Relaxed point defects in HgCdTe2 (I-42d)

Each is one defect in a periodic cell, named by the atoms that it adds and removes. Nearby atoms may have rearranged, and its site needn't be the most stable one. Unless it was free, the lattice is the bulk crystal's, which may come from another functional.

One Hg vacancy (Cd16Hg15Te32), relaxed in r2SCAN+rVV10:
63
Lattice="-13.0349 0 0 0 -13.0349 0 19.5523 19.5523 13.0564" pbc="T T T"
Hg -6.517 -6.517 0
Hg 0 -6.517 0.021
Cd -9.837 -9.863 0.071
Cd -3.198 -3.172 0.071
Te -1.468 -1.43 1.415
Te 1.468 1.43 1.415
Te -8.168 -8.163 1.627
Te -1.62 -8.175 1.649
Te -4.867 -4.872 1.627
Te 1.62 -4.86 1.649
Te -8.175 -1.624 1.619
Te -4.86 1.624 1.619
Hg -0.174 -3.155 3.137
Hg 0.174 3.155 3.137
Cd -3.173 -0.083 3.173
Cd 3.173 0.083 3.173
Cd -3.251 -6.53 3.264
Cd 3.251 -6.505 3.264
Hg -6.529 -3.238 3.252
Hg -6.506 3.238 3.252
Te 1.611 -1.636 4.84
Te -1.611 1.636 4.84
Te -1.622 -4.872 4.886
Te 4.897 -4.89 4.907
Te -4.864 -1.611 4.879
Te 4.864 1.611 4.879
Te -4.897 4.89 4.907
Te 1.622 4.872 4.886
Hg 3.232 -3.224 6.509
Cd 0 0 6.48
Cd 6.517 0 6.528
Hg -3.232 3.224 6.509
Hg 3.294 3.286 6.547
Cd 0 6.517 6.528
Hg 9.741 9.749 6.547
Cd 6.517 6.517 6.576
Te 1.627 1.621 8.149
Te 11.408 11.414 8.149
Te 8.129 1.653 8.177
Te 4.881 4.906 8.217
Te 11.389 4.895 8.17
Te 1.645 8.14 8.17
Te 8.154 8.129 8.217
Te 4.906 11.382 8.177
Cd 13.047 3.267 9.792
Cd 13.023 9.768 9.792
Hg 3.28 13.046 9.804
Hg 9.755 13.023 9.804
Cd 6.6 3.344 9.883
Hg 9.672 6.344 9.92
Hg 3.363 6.691 9.92
Cd 6.435 9.691 9.883
Te 14.693 4.897 11.407
Te 11.377 8.137 11.407
Te 8.141 11.378 11.437
Te 14.68 11.384 11.43
Te 4.893 14.692 11.437
Te 11.39 14.685 11.43
Te 7.947 5.05 11.642
Te 5.088 7.985 11.642
Hg 13.035 6.517 13.035
Cd 16.381 9.715 12.985
Cd 9.689 16.355 12.985
